Relaxed point defects in Sn3SiO5 (Cc)

Each is one defect in a periodic cell, named by the atoms that it adds and removes. Nearby atoms may have rearranged, and its site needn't be the most stable one. Unless it was free, the lattice is the bulk crystal's, which may come from another functional.

One O vacancy (O39Si8Sn24, charge +2), loosely relaxed in r2SCAN:
71
Lattice="-7.7014 -7.6602 0.002 7.7014 -7.6602 -0.002 7.6622 0 9.9727" pbc="T T T"
Sn -0.104 -15.193 0.023
Sn 3.818 -11.375 0.035
Si -0.467 -10.871 0.237
Si 3.435 -7.184 0.285
Si -4.404 -7.115 0.324
Si -0.44 -3.304 0.265
O -0.671 -9.293 0.694
O -1.786 -11.712 0.799
O -5.73 -8 0.785
O 3.243 -5.62 0.77
O -1.776 -4.147 0.784
O 0.951 -3.917 0.827
O -0.619 -1.762 0.827
O 0.92 -11.408 0.89
O 2.086 -7.987 0.875
O 4.825 -7.777 0.865
O -3.006 -7.641 0.937
O -4.687 -5.573 0.885
O -0.191 -6.454 1.714
O 7.569 -6.366 1.75
O 3.627 -2.616 1.662
O 3.698 -10.332 1.836
Sn 1.403 -12.758 2.379
Sn -2.502 -9.026 2.422
Sn 1.462 -5.225 2.415
Sn 1.946 -9.345 2.517
Sn 5.302 -9.052 2.491
Sn -1.939 -5.513 2.484
Sn 5.741 -5.489 2.466
Sn 1.853 -1.758 2.459
O 3.393 -8.097 3.562
O -0.433 -4.407 3.613
O 3.318 -0.557 3.609
O 7.191 -4.415 3.671
Sn 0.045 -7.877 4.923
Sn 7.673 -7.744 4.974
Sn 3.824 -3.921 5.002
Sn 2.907 -11.783 5.122
Si 3.406 -8.217 5.196
Si 11.134 -8.146 5.241
Si -0.369 -4.394 5.237
Si 7.215 -4.367 5.305
O 3.251 -9.822 5.53
O -2.946 -7.315 5.698
O 0.902 -11.26 5.781
O 2.061 -7.473 5.841
O -0.452 -5.982 5.79
O 1.01 -3.744 5.792
O 5.966 -11.48 5.95
O 4.771 -7.638 5.854
O 9.756 -7.433 5.87
O 7.24 -5.885 5.93
O 5.899 -3.57 5.884
O 3.499 -2.01 5.857
O 7.448 -8.916 6.675
O -0.335 -8.815 6.741
O 3.664 -5.076 6.74
Sn 5.527 -13.66 7.103
Sn 5.674 -9.875 7.341
Sn 9.05 -10.121 7.449
Sn 1.891 -5.96 7.45
Sn 5.203 -6.362 7.495
Sn 5.592 -2.106 7.484
Sn 1.247 -9.966 7.563
Sn 9.569 -6.175 7.614
O 7.234 -10.931 8.575
O 11 -7.272 8.632
O 7.243 -3.25 8.588
O 3.339 -7.062 8.657
Sn 3.793 -11.42 9.917
Sn 7.764 -7.514 9.96

One O vacancy (O39Si8Sn24, charge +1, atomic moments summing to 0.6 μB), loosely relaxed in r2SCAN:
71
Lattice="-7.7014 -7.6602 0.002 7.7014 -7.6602 -0.002 7.6622 0 9.9727" pbc="T T T"
Sn 3.832 -11.39 0.004
Sn 0.044 -7.553 0.01
Si -0.464 -3.327 0.243
Si -0.454 -10.933 0.273
Si 3.411 -7.189 0.296
Si -4.364 -7.14 0.263
O -1.781 -11.785 0.813
O -0.67 -9.377 0.792
O -5.704 -7.987 0.774
O -4.603 -5.591 0.802
O 3.224 -5.623 0.788
O -1.793 -4.156 0.802
O 0.922 -3.947 0.806
O -0.631 -1.778 0.789
O 0.93 -11.5 0.903
O 2.071 -7.998 0.887
O 4.801 -7.776 0.884
O -2.976 -7.696 0.877
O -0.211 -6.462 1.747
O 7.527 -6.437 1.707
O 3.651 -2.624 1.653
O 3.692 -10.334 1.793
Sn 1.438 -12.886 2.395
Sn -2.459 -9.039 2.408
Sn 1.431 -5.22 2.418
Sn 1.875 -1.752 2.439
Sn 1.931 -9.41 2.526
Sn 5.297 -9.075 2.484
Sn -1.96 -5.52 2.509
Sn 5.753 -5.55 2.481
O 3.391 -8.216 3.627
O -0.471 -4.401 3.638
O 7.205 -4.418 3.637
O 3.295 -0.549 3.59
Sn 0.043 -7.784 4.949
Sn 7.673 -7.717 4.978
Sn 3.848 -3.895 4.982
Sn 3.063 -11.704 5.118
Si 11.094 -8.148 5.22
Si 7.283 -12.019 5.266
Si 3.384 -8.186 5.264
Si 7.231 -4.347 5.267
O -2.95 -7.395 5.706
O 0.935 -11.312 5.775
O 3.115 -9.725 5.802
O 9.755 -7.366 5.84
O 2.068 -7.32 5.809
O -0.548 -5.929 5.842
O 0.98 -3.735 5.81
O 5.924 -3.501 5.818
O 3.361 -2.015 5.834
O 5.935 -11.344 5.927
O 4.779 -7.614 5.858
O 7.139 -5.866 5.898
O 7.492 -8.879 6.691
O -0.221 -8.825 6.726
O 3.704 -5.025 6.731
Sn 5.348 -13.648 7.122
Sn 9.097 -10.099 7.44
Sn 5.727 -9.822 7.412
Sn 1.329 -10.03 7.525
Sn 5.26 -6.317 7.469
Sn 1.921 -5.896 7.47
Sn 5.693 -2.081 7.466
Sn 9.626 -6.067 7.578
O 7.235 -10.929 8.609
O 11.008 -7.239 8.636
O 3.334 -7.115 8.597
O 7.186 -3.296 8.571
Sn 7.569 -15.224 9.941
Sn 3.825 -11.443 9.917

One Si vacancy (O40Si7Sn24, charge -4), loosely relaxed in r2SCAN:
71
Lattice="-7.7014 -7.6602 0.002 7.7014 -7.6602 -0.002 7.6622 0 9.9727" pbc="T T T"
Sn -3.715 -3.875 0.001
Sn 7.577 -7.681 0.081
Si 3.396 -7.171 0.212
Si -0.396 -11.139 0.293
Sn -0.32 -7.547 0.275
Si -0.448 -3.441 0.316
O 0.941 -11.952 0.699
O 2.122 -8.089 0.706
O 4.809 -7.768 0.748
O -1.801 -11.857 0.829
O 3.221 -5.641 0.8
O -1.7 -4.415 0.77
O 0.984 -3.904 0.896
O -0.8 -1.926 0.881
O -0.432 -9.637 0.967
O -5.983 -7.792 1.149
O -4.156 -5.487 1.127
O -2.232 -7.665 1.313
O 3.693 -2.5 1.548
O 3.817 -10.282 1.673
O 7.242 -6.571 1.758
O -0.002 -6.492 2.035
Sn 1.678 -13.448 2.143
Sn 1.969 -9.475 2.312
Sn 5.313 -8.996 2.416
Sn -2.345 -5.841 2.395
Sn -2.279 -9.323 2.545
Sn 1.96 -1.69 2.498
Sn 5.681 -5.534 2.564
Sn 1.361 -5.06 2.639
O 3.265 -8.167 3.42
O -4.249 -8.205 3.669
O 7.097 -4.44 3.682
O -0.336 -4.134 3.652
Sn 3.01 -11.513 4.903
Sn -0.161 -7.724 4.905
Si 3.187 -7.954 5.028
Sn 7.741 -7.742 4.978
Sn 3.912 -3.855 5.078
Si 7.271 -11.918 5.248
Si 11.095 -8.116 5.296
Si 7.286 -4.448 5.284
O 1.869 -7.003 5.355
O 4.584 -7.347 5.56
O 1.061 -11.597 5.747
O 2.896 -9.434 5.742
O -0.617 -5.843 5.714
O 9.754 -7.277 5.803
O 5.978 -11.134 5.876
O -2.945 -7.452 5.861
O 7.15 -5.972 5.895
O 3.199 -1.981 5.905
O 0.974 -3.767 5.963
O 6.06 -3.538 5.958
O 3.451 -12.576 6.663
O 7.596 -8.848 6.758
O 0.105 -8.716 6.775
O 3.503 -4.961 6.79
Sn 1.6 -5.852 7.32
Sn 5.11 -13.726 7.381
Sn 5.837 -9.807 7.438
Sn 9.213 -10.054 7.487
Sn 4.787 -6.555 7.49
Sn 9.42 -5.827 7.505
Sn 6.082 -2.076 7.559
Sn 1.958 -9.349 7.71
O 2.885 -7.472 7.86
O 11.06 -7.052 8.539
O 7.169 -10.947 8.636
O 7.264 -3.366 8.668
Sn 3.794 -11.484 9.938

One Si vacancy (O40Si7Sn24, charge -3, atomic moments summing to 0.8 μB), loosely relaxed in r2SCAN:
71
Lattice="-7.7014 -7.6602 0.002 7.7014 -7.6602 -0.002 7.6622 0 9.9727" pbc="T T T"
Sn 7.649 -7.585 0.083
Sn -3.76 -3.992 0.068
Sn -0.235 -7.661 0.178
Si -0.377 -11.217 0.3
Si 3.318 -7.144 0.253
Si -0.419 -3.365 0.278
O 0.963 -12.043 0.717
O -1.795 -11.911 0.842
O 2.039 -8.064 0.76
O 4.741 -7.703 0.773
O 3.108 -5.612 0.849
O -1.673 -4.322 0.793
O -0.783 -1.841 0.789
O 1.003 -3.815 0.884
O -0.409 -9.706 0.974
O -5.93 -7.706 1.182
O -2.149 -7.668 1.31
O -3.988 -5.439 1.467
O 3.793 -10.224 1.562
O -3.982 -10.131 1.554
O 7.23 -6.627 1.838
O 0.007 -6.391 1.856
Sn 1.661 -13.471 2.284
Sn 1.976 -9.53 2.342
Sn -2.025 -5.794 2.316
Sn 5.314 -8.972 2.358
Sn -2.24 -9.322 2.543
Sn 1.433 -5.036 2.55
Sn 1.999 -1.641 2.508
Sn 5.668 -5.547 2.583
O 3.258 -8.212 3.429
O -0.572 -4.359 3.598
O -4.268 -8.147 3.676
O 7.079 -4.417 3.666
Sn 3.031 -11.527 4.959
Si 3.203 -7.994 5.037
Sn 7.693 -7.75 4.991
Sn -0.129 -7.738 4.95
Sn 3.959 -3.787 5.019
Si 7.183 -11.989 5.23
Si 11.061 -8.081 5.305
Si 7.262 -4.437 5.271
O 1.898 -7.016 5.357
O 4.624 -7.43 5.55
O 1.042 -11.632 5.752
O 2.87 -9.461 5.756
O 9.711 -7.264 5.826
O -0.619 -5.886 5.786
O 0.909 -3.731 5.774
O 4.716 -15.075 5.876
O 5.911 -11.197 5.887
O 7.045 -5.956 5.877
O 6.056 -3.483 5.925
O 3.177 -1.962 5.88
O 3.418 -12.558 6.734
O 3.578 -4.967 6.68
O 7.558 -8.886 6.757
O 0.098 -8.713 6.795
Sn 1.687 -5.818 7.286
Sn 5.072 -13.739 7.436
Sn 9.188 -10.13 7.394
Sn 4.875 -6.527 7.425
Sn 5.822 -9.86 7.468
Sn 9.365 -5.817 7.519
Sn 6.073 -2.073 7.56
Sn 1.974 -9.317 7.745
O 2.91 -7.451 7.848
O 7.168 -11.019 8.644
O 10.975 -7.023 8.584
O 7.272 -3.369 8.633
Sn 3.799 -11.469 9.948

One Sn vacancy (O40Si8Sn23, charge -2), relaxed in r2SCAN:
71
Lattice="-7.7014 -7.6602 0.002 7.7014 -7.6602 -0.002 7.6622 0 9.9727" pbc="T T T"
Sn -3.697 -11.534 0.017
Sn 3.273 -11.438 0.047
Sn 0.05 -15.162 0.168
Si -0.339 -10.897 0.173
Si 3.315 -7.217 0.253
Si -4.283 -7.118 0.309
Si -0.454 -3.308 0.313
O 1.171 -11.171 0.679
O -0.736 -9.392 0.74
O -1.527 -11.887 0.767
O -5.557 -8.071 0.796
O 1.96 -8.028 0.771
O 4.672 -7.884 0.8
O -2.873 -7.731 0.844
O 3.183 -5.667 0.807
O -0.557 -1.753 0.817
O -4.443 -5.632 0.929
O -1.768 -4.11 0.862
O 0.945 -3.943 0.854
O 3.795 -2.676 1.696
O 3.529 -10.359 1.808
O -0.233 -6.468 1.753
O 7.492 -6.738 1.986
Sn 1.716 -9.547 2.44
Sn 5.145 -9.079 2.429
Sn -2.346 -9.037 2.412
Sn -2.037 -5.483 2.418
Sn 1.378 -5.236 2.449
Sn 1.979 -1.768 2.439
Sn 6.048 -5.462 2.569
O -4.305 -8.21 3.581
O 3.325 -8.235 3.619
O -0.507 -4.39 3.62
O -0.371 -11.847 3.665
Sn 7.663 -7.773 4.853
Sn 3.897 -3.882 4.92
Sn 3.678 -11.612 4.997
Sn -0.049 -7.722 5.024
Si 7.177 -11.987 5.247
Si 3.343 -8.192 5.242
Si 11.093 -8.166 5.211
Si 7.282 -4.317 5.265
O 9.748 -7.337 5.741
O 7.04 -5.904 5.677
O 5.815 -11.167 5.761
O 3.142 -9.728 5.828
O 4.742 -7.617 5.838
O -2.945 -7.525 5.808
O 2.04 -7.331 5.834
O 0.846 -3.665 5.801
O 3.236 -2.043 5.779
O -0.664 -5.855 5.864
O 5.941 -3.522 5.878
O 0.947 -11.455 5.98
O 3.684 -5.035 6.642
O 7.429 -8.792 6.682
O 3.595 -12.697 6.773
O -0.186 -8.859 6.783
Sn 9.067 -10.018 7.356
Sn 5.688 -9.738 7.419
Sn 5.291 -6.251 7.359
Sn 5.206 -13.952 7.451
Sn 1.417 -10.081 7.519
Sn 9.527 -5.992 7.451
Sn 1.938 -5.887 7.484
Sn 5.757 -2.141 7.556
O 7.213 -10.895 8.51
O 10.988 -7.163 8.579
O 3.36 -7.05 8.631
O 7.214 -3.299 8.632
Sn 7.583 -7.513 9.951

One interstitial O atom (O41Si8Sn24, charge -2), loosely relaxed in r2SCAN:
73
Lattice="-7.7014 -7.6602 0.002 7.7014 -7.6602 -0.002 7.6622 0 9.9727" pbc="T T T"
Sn -3.742 -11.289 0.126
Si -4.253 -7.115 0.14
Si -0.437 -10.976 0.288
Si -0.36 -3.316 0.279
Si 3.52 -7.069 0.367
O -5.562 -7.944 0.747
O -2.855 -7.736 0.711
O -4.398 -5.567 0.694
O 0.958 -11.62 0.795
O -0.561 -9.451 0.846
O -1.74 -4.094 0.799
O -0.534 -1.771 0.847
O -1.735 -11.827 0.899
O 4.932 -7.656 0.942
O 3.381 -5.502 0.889
O 0.984 -3.954 0.943
O 2.184 -7.795 0.967
O 3.718 -10.246 1.646
O -0.421 -6.466 1.64
O 7.563 -6.488 1.736
O 3.787 -2.572 1.919
Sn 1.547 -12.915 2.34
Sn 1.404 -5.528 2.298
Sn 1.932 -9.316 2.39
Sn 1.905 -1.661 2.419
Sn 5.308 -9.078 2.481
Sn -2.008 -5.413 2.522
Sn 5.858 -5.544 2.581
Sn -2.473 -8.94 2.816
O 3.419 -8.205 3.597
O -4.324 -8.047 3.596
O -0.514 -4.348 3.642
O -0.279 -12.083 3.656
Sn 0.078 -7.73 4.846
Sn 3.173 -3.795 4.832
Sn 7.966 -7.927 4.983
O 4.608 -2.094 4.975
Sn 3.589 -11.567 5.109
Si 3.452 -8.099 5.234
Si 7.122 -12.087 5.273
Si 7.478 -4.526 5.283
Si 3.411 -0.669 5.254
O 10.035 -9.602 5.609
O 4.788 -7.344 5.73
O -0.822 -6.005 5.691
O 3.381 -9.62 5.846
O 2.072 -7.306 5.757
O 9.861 -7.208 5.766
O 7.388 -6.087 5.776
O 1.132 -11.494 5.893
O 5.84 -11.223 5.851
O 0.813 -3.959 5.964
O 6.116 -3.981 5.983
O 12.344 -7.639 6.114
O -0.302 -8.976 6.467
O 3.491 -4.828 6.646
O 7.517 -8.927 6.754
O 3.613 -12.62 6.907
Sn 5.499 -2.152 6.956
Sn 5.355 -5.861 7.137
Sn 5.679 -9.737 7.435
Sn 5.247 -13.876 7.512
Sn 9.033 -10.187 7.497
Sn 1.241 -10.034 7.517
Sn 1.901 -5.954 7.464
Sn 9.591 -6.046 7.537
O 3.367 -7.114 8.493
O 7.106 -10.971 8.626
O 7.375 -3.306 8.637
O 11.175 -7.096 8.707
Sn 3.911 -3.683 9.843
Sn 7.596 -15.236 9.934
Sn 6.862 -7.593 9.898

One interstitial Si atom (O40Si9Sn24, charge +4), loosely relaxed in r2SCAN:
73
Lattice="-7.7014 -7.6602 0.002 7.7014 -7.6602 -0.002 7.6622 0 9.9727" pbc="T T T"
Sn -3.785 -11.313 0.019
Sn 7.155 -7.649 0.017
Si -0.421 -11.051 0.206
Si -4.327 -7.051 0.201
Si 3.484 -7.129 0.214
Si -0.503 -3.449 0.279
O 0.964 -11.669 0.761
O 4.896 -7.757 0.793
O 3.324 -5.583 0.82
O -4.474 -5.54 0.781
O -1.837 -4.296 0.753
O -1.771 -11.797 0.853
O -0.522 -9.52 0.892
O 2.136 -7.86 0.889
O -3.081 -7.816 1.039
O 0.848 -4.008 1.046
O -5.439 -7.976 1.08
O -0.599 -1.965 1.081
O 3.681 -10.254 1.743
O -0.216 -6.613 1.734
O 7.43 -6.486 1.707
O 3.641 -2.592 1.835
Si -4.196 -8.663 1.995
Sn 1.477 -13.019 2.288
Sn 1.637 -5.682 2.321
Sn 1.931 -9.408 2.44
Sn -1.941 -5.604 2.495
Sn 5.732 -5.554 2.524
Sn 5.162 -9.004 2.607
Sn 0.761 -2.546 2.775
Sn -1.24 -9.679 2.948
O -4.225 -8.155 3.52
O -0.58 -11.698 3.589
O 3.291 -8.187 3.589
O -0.538 -4.092 3.595
Sn 7.747 -7.699 4.898
Sn 3.749 -11.525 4.998
Sn 3.761 -3.896 4.965
Sn 0 -7.66 5.067
Si 11.12 -8.143 5.174
Si 7.176 -11.886 5.258
Si 3.325 -8.118 5.251
Si 7.212 -4.239 5.256
O 6.973 -5.827 5.582
O 9.802 -7.258 5.662
O -0.736 -5.803 5.662
O 3.151 -2.012 5.701
O 5.844 -11.088 5.83
O 3.105 -9.65 5.805
O -2.898 -7.573 5.793
O 4.732 -7.521 5.758
O 2.018 -7.225 5.761
O 0.892 -3.68 5.815
O 5.884 -3.42 5.826
O 0.912 -11.381 5.861
O 3.63 -12.638 6.745
O 7.529 -8.755 6.671
O -0.162 -8.784 6.776
O 3.63 -4.96 6.754
Sn 5.266 -13.863 7.343
Sn 5.299 -6.211 7.292
Sn 9.13 -10.004 7.366
Sn 5.752 -9.65 7.447
Sn 9.593 -5.953 7.42
Sn 1.447 -10.053 7.456
Sn 1.87 -5.871 7.482
Sn 5.747 -2.036 7.476
O 7.164 -10.901 8.569
O 3.311 -7.134 8.583
O 11.083 -7.104 8.57
O 7.203 -3.25 8.654
Sn 11.507 -11.326 9.902
Sn 7.599 -7.638 9.91

One interstitial Si atom (O40Si9Sn24, charge +3, atomic moments summing to 0.5 μB), loosely relaxed in r2SCAN:
73
Lattice="-7.7014 -7.6602 0.002 7.7014 -7.6602 -0.002 7.6622 0 9.9727" pbc="T T T"
Sn -3.856 -11.398 0.012
Sn -0.082 -7.716 0.023
Sn 7.199 -7.652 0.041
Si -4.323 -6.981 0.144
Si -0.464 -11.04 0.286
Si 3.454 -7.168 0.262
Si -0.472 -3.393 0.286
O -4.425 -5.474 0.728
O -1.818 -4.247 0.728
O -1.816 -11.848 0.85
O 0.931 -11.683 0.782
O 4.893 -7.756 0.821
O 2.123 -7.964 0.886
O 3.258 -5.639 0.914
O -5.481 -7.864 1.006
O -3.119 -7.808 0.983
O 0.85 -4.004 1.049
O -0.579 -9.557 1.065
O -0.593 -1.913 1.059
O 3.74 -10.277 1.75
O -0.25 -6.565 1.718
O 7.43 -6.488 1.736
O 3.459 -2.545 1.719
Si -4.272 -8.619 1.914
Sn 1.48 -13.016 2.292
Sn 1.605 -5.714 2.447
Sn 1.981 -9.442 2.498
Sn -1.97 -5.566 2.463
Sn 5.254 -9.045 2.593
Sn 5.739 -5.567 2.554
Sn 0.933 -2.728 2.887
Sn -1.381 -9.758 3.124
O -4.296 -8.133 3.451
O -0.478 -11.726 3.618
O 3.377 -8.19 3.605
O -0.598 -4.136 3.617
Sn 3.777 -3.831 4.826
Sn 7.688 -7.734 4.878
Sn 0.101 -7.623 4.946
Sn 3.693 -11.554 5.024
Si 11.065 -8.133 5.112
Si 7.11 -11.917 5.277
Si 3.397 -8.116 5.257
Si 7.294 -4.243 5.286
O 9.752 -7.265 5.635
O 7.005 -5.819 5.626
O 3.107 -2.009 5.619
O -2.954 -7.564 5.719
O -0.764 -5.84 5.674
O 3.138 -9.642 5.821
O 4.811 -7.552 5.792
O 2.101 -7.214 5.768
O 0.818 -3.683 5.821
O 5.988 -3.386 5.828
O 1.003 -11.419 5.909
O 5.79 -11.12 5.866
O 3.678 -4.933 6.604
O -0.086 -8.769 6.673
O 7.483 -8.772 6.674
O 3.596 -12.678 6.764
Sn 5.241 -13.927 7.321
Sn 5.343 -6.132 7.258
Sn 9.082 -10.015 7.368
Sn 9.561 -5.992 7.439
Sn 1.924 -5.803 7.408
Sn 5.828 -1.993 7.433
Sn 1.496 -9.989 7.458
Sn 5.709 -9.641 7.474
O 3.323 -7.075 8.528
O 11.059 -7.109 8.617
O 7.154 -10.815 8.651
O 7.252 -3.2 8.651
Sn 11.563 -11.271 9.885

One interstitial Sn atom (O40Si8Sn25, charge +4), loosely relaxed in r2SCAN:
73
Lattice="-7.7014 -7.6602 0.002 7.7014 -7.6602 -0.002 7.6622 0 9.9727" pbc="T T T"
Sn 3.365 -11.342 0.014
Si -0.328 -11.067 0.246
Si -0.307 -3.169 0.219
Si 3.368 -7.194 0.291
Si -4.114 -7.128 0.289
O -2.814 -8.032 0.633
O 1.084 -11.698 0.791
O -0.462 -9.484 0.781
O 2.039 -8.05 0.811
O 4.775 -7.784 0.831
O 1.043 -3.949 0.773
O -0.191 -1.631 0.765
O 3.101 -5.693 0.95
O -1.695 -3.791 0.858
O -5.523 -7.684 0.952
O -3.75 -5.617 0.955
O -1.702 -11.596 1.059
O -0.276 -6.39 1.54
O 3.446 -2.69 1.578
O 7.448 -6.437 1.748
O 3.52 -10.327 1.804
Sn -2.343 -9.656 1.84
Sn -1.942 -5.331 2.129
Sn 5.27 -9.151 2.346
Sn 1.39 -5.343 2.443
Sn 5.663 -5.611 2.48
Sn 1.798 -1.593 2.464
Sn 1.293 -12.955 2.623
Sn 1.9 -9.262 2.574
O -0.661 -4.374 3.506
O 3.498 -8.173 3.577
Sn -2.379 -7.572 3.748
O 7.26 -4.433 3.65
O 3.259 -0.404 3.758
Sn 3.812 -11.666 4.945
Sn 3.873 -3.835 4.966
Sn 7.172 -7.84 5.075
Sn 0.237 -7.651 5.055
Si 7.153 -11.997 5.161
Si 3.493 -8.204 5.216
Si 7.223 -4.335 5.293
Si 10.82 -8.176 5.406
O 3.175 -9.761 5.675
O -0.584 -5.888 5.719
O 0.806 -3.61 5.652
O 5.801 -11.255 5.783
O -3.09 -7.511 5.768
O 2.18 -7.318 5.767
O 5.946 -3.378 5.756
O 0.953 -11.507 5.895
O 4.878 -7.669 5.879
O 6.903 -5.85 5.869
O 3.12 -2.063 5.888
O 9.527 -7.389 5.974
O 3.545 -12.699 6.72
O -0.086 -8.822 6.668
O 3.778 -5.005 6.67
O 7.24 -8.915 6.848
Sn 1.519 -10.053 7.334
Sn 8.949 -10.108 7.341
Sn 5.337 -6.204 7.488
Sn 9.438 -5.881 7.469
Sn 1.984 -5.787 7.455
Sn 5.838 -2.055 7.478
Sn 5.117 -13.874 7.56
Sn 5.573 -9.986 7.572
O 7.145 -11.136 8.615
O 11.032 -7.054 8.629
O 7.277 -3.21 8.564
O 3.329 -6.942 8.658
Sn 7.697 -7.597 9.808
Sn 10.765 -3.856 9.838
Sn 7.819 -15.065 9.92

One interstitial Sn atom (O40Si8Sn25, charge +2), loosely relaxed in r2SCAN:
73
Lattice="-7.7014 -7.6602 0.002 7.7014 -7.6602 -0.002 7.6622 0 9.9727" pbc="T T T"
Sn -3.746 -3.816 0.023
Sn -0.004 -15.131 0.098
Si -0.614 -11.043 0.13
Si 3.466 -7.189 0.226
Si -0.325 -3.262 0.275
Si -4.302 -7.198 0.361
O 0.752 -11.73 0.655
O -0.687 -9.486 0.688
O 3.154 -5.64 0.749
O -1.942 -11.813 0.767
O 2.198 -8.117 0.753
O -1.607 -4.186 0.792
O 4.874 -7.621 0.921
O 1.092 -3.785 0.884
O -0.628 -1.744 0.867
O -5.661 -7.93 0.997
O -2.959 -7.872 0.955
O -4.298 -5.654 1.02
O 0.132 -6.486 1.626
O 3.829 -10.306 1.735
O 3.613 -2.726 1.74
O 7.345 -6.412 1.886
Sn -2.325 -9.297 2.366
Sn 5.419 -9.065 2.444
Sn -1.534 -5.583 2.363
Sn 5.458 -5.595 2.427
Sn 1.717 -5.242 2.396
Sn 0.973 -12.558 2.507
Sn 2.04 -9.412 2.477
Sn 1.857 -1.86 2.534
Sn 3.472 -13.819 3.307
O 3.341 -8.148 3.582
O -0.42 -4.315 3.573
O 7.038 -4.286 3.694
O 3.423 -0.777 3.82
Sn 3.904 -11.448 5.032
Sn -0.044 -7.727 4.989
Sn 7.71 -7.7 5.031
Sn 3.803 -3.913 5.104
Si 7.23 -11.947 5.21
Si 3.378 -8.102 5.222
Si 7.178 -4.281 5.347
Si 11.123 -8.295 5.471
O 5.912 -11.041 5.707
O -0.762 -5.83 5.727
O 0.892 -11.323 5.833
O 3.237 -9.655 5.777
O 4.77 -7.493 5.778
O 2.039 -7.302 5.798
O 0.91 -3.72 5.826
O 9.83 -7.338 5.887
O 7.042 -5.839 5.875
O 5.862 -3.462 5.933
O -2.865 -7.67 5.959
O 3.196 -2.125 6.095
O 3.773 -12.639 6.715
O -0.22 -8.766 6.77
O 7.522 -8.833 6.759
O 3.661 -5.051 6.824
Sn 5.402 -13.876 7.436
Sn 1.396 -10.021 7.431
Sn 5.7 -9.666 7.441
Sn 5.298 -6.281 7.435
Sn 9.047 -10.185 7.501
Sn 1.885 -5.956 7.529
Sn 9.707 -5.884 7.497
Sn 5.742 -2.03 7.568
O 7.003 -11.035 8.474
O 11.138 -7.135 8.575
O 7.319 -3.211 8.62
O 3.288 -7.098 8.717
Sn 3.64 -11.348 9.875
Sn 7.836 -7.682 9.856

One interstitial Sn atom (O40Si8Sn25, charge +3, atomic moments summing to 0.8 μB), loosely relaxed in r2SCAN:
73
Lattice="-7.7014 -7.6602 0.002 7.7014 -7.6602 -0.002 7.6622 0 9.9727" pbc="T T T"
Si -0.333 -11.089 0.239
Si -0.327 -3.17 0.176
Si 3.336 -7.194 0.316
Si -4.102 -7.148 0.269
O -2.815 -8.027 0.727
O 1.002 -3.971 0.738
O -0.207 -1.634 0.732
O 1.082 -11.729 0.757
O -0.475 -9.518 0.789
O 4.758 -7.774 0.836
O -1.715 -3.795 0.801
O 2.022 -8.059 0.856
O -5.528 -7.701 0.913
O -3.811 -5.604 0.852
O -1.706 -11.656 1.014
O 3.086 -5.691 0.959
O 3.395 -2.685 1.531
O -0.31 -6.368 1.604
O 7.471 -6.465 1.732
O 3.591 -10.342 1.752
Sn -2.358 -9.712 1.926
Sn -1.99 -5.26 2.187
Sn 5.285 -9.139 2.345
Sn 1.789 -1.58 2.445
Sn 5.688 -5.623 2.457
Sn 1.349 -5.308 2.484
Sn 1.33 -12.953 2.57
Sn 1.918 -9.368 2.577
O -0.607 -4.304 3.53
O -0.417 -12.106 3.634
O 3.499 -8.217 3.601
Sn -2.383 -7.54 3.809
O 3.231 -0.396 3.785
Sn 3.769 -11.651 4.957
Sn 0.333 -7.623 4.957
Sn 3.88 -3.838 4.965
Sn 7.186 -7.834 5.072
Si 7.155 -12 5.184
Si 3.527 -8.187 5.239
Si 7.245 -4.319 5.271
Si 10.78 -8.181 5.431
O 3.204 -9.73 5.742
O -0.608 -5.911 5.684
O 0.806 -3.642 5.727
O 5.963 -3.365 5.726
O 4.533 -15.143 5.833
O 5.791 -11.264 5.796
O 2.258 -7.272 5.822
O 0.966 -11.471 5.876
O 4.927 -7.65 5.868
O 6.934 -5.829 5.865
O 3.108 -2.077 5.889
O 9.476 -7.405 5.994
O -0.064 -8.792 6.596
O 3.513 -12.691 6.734
O 3.816 -4.987 6.69
O 7.238 -8.919 6.852
Sn 1.52 -10.014 7.335
Sn 8.943 -10.109 7.389
Sn 5.865 -2.009 7.421
Sn 5.374 -6.192 7.493
Sn 9.402 -5.873 7.488
Sn 2.039 -5.81 7.478
Sn 5.081 -13.876 7.566
Sn 5.571 -9.99 7.582
O 7.262 -3.202 8.52
O 7.153 -11.133 8.6
O 10.99 -7.057 8.65
O 3.382 -7.037 8.62
Sn 10.733 -3.875 9.826
Sn 7.829 -15.066 9.889
Sn 11.114 -11.334 9.919
Sn 7.651 -7.598 9.887
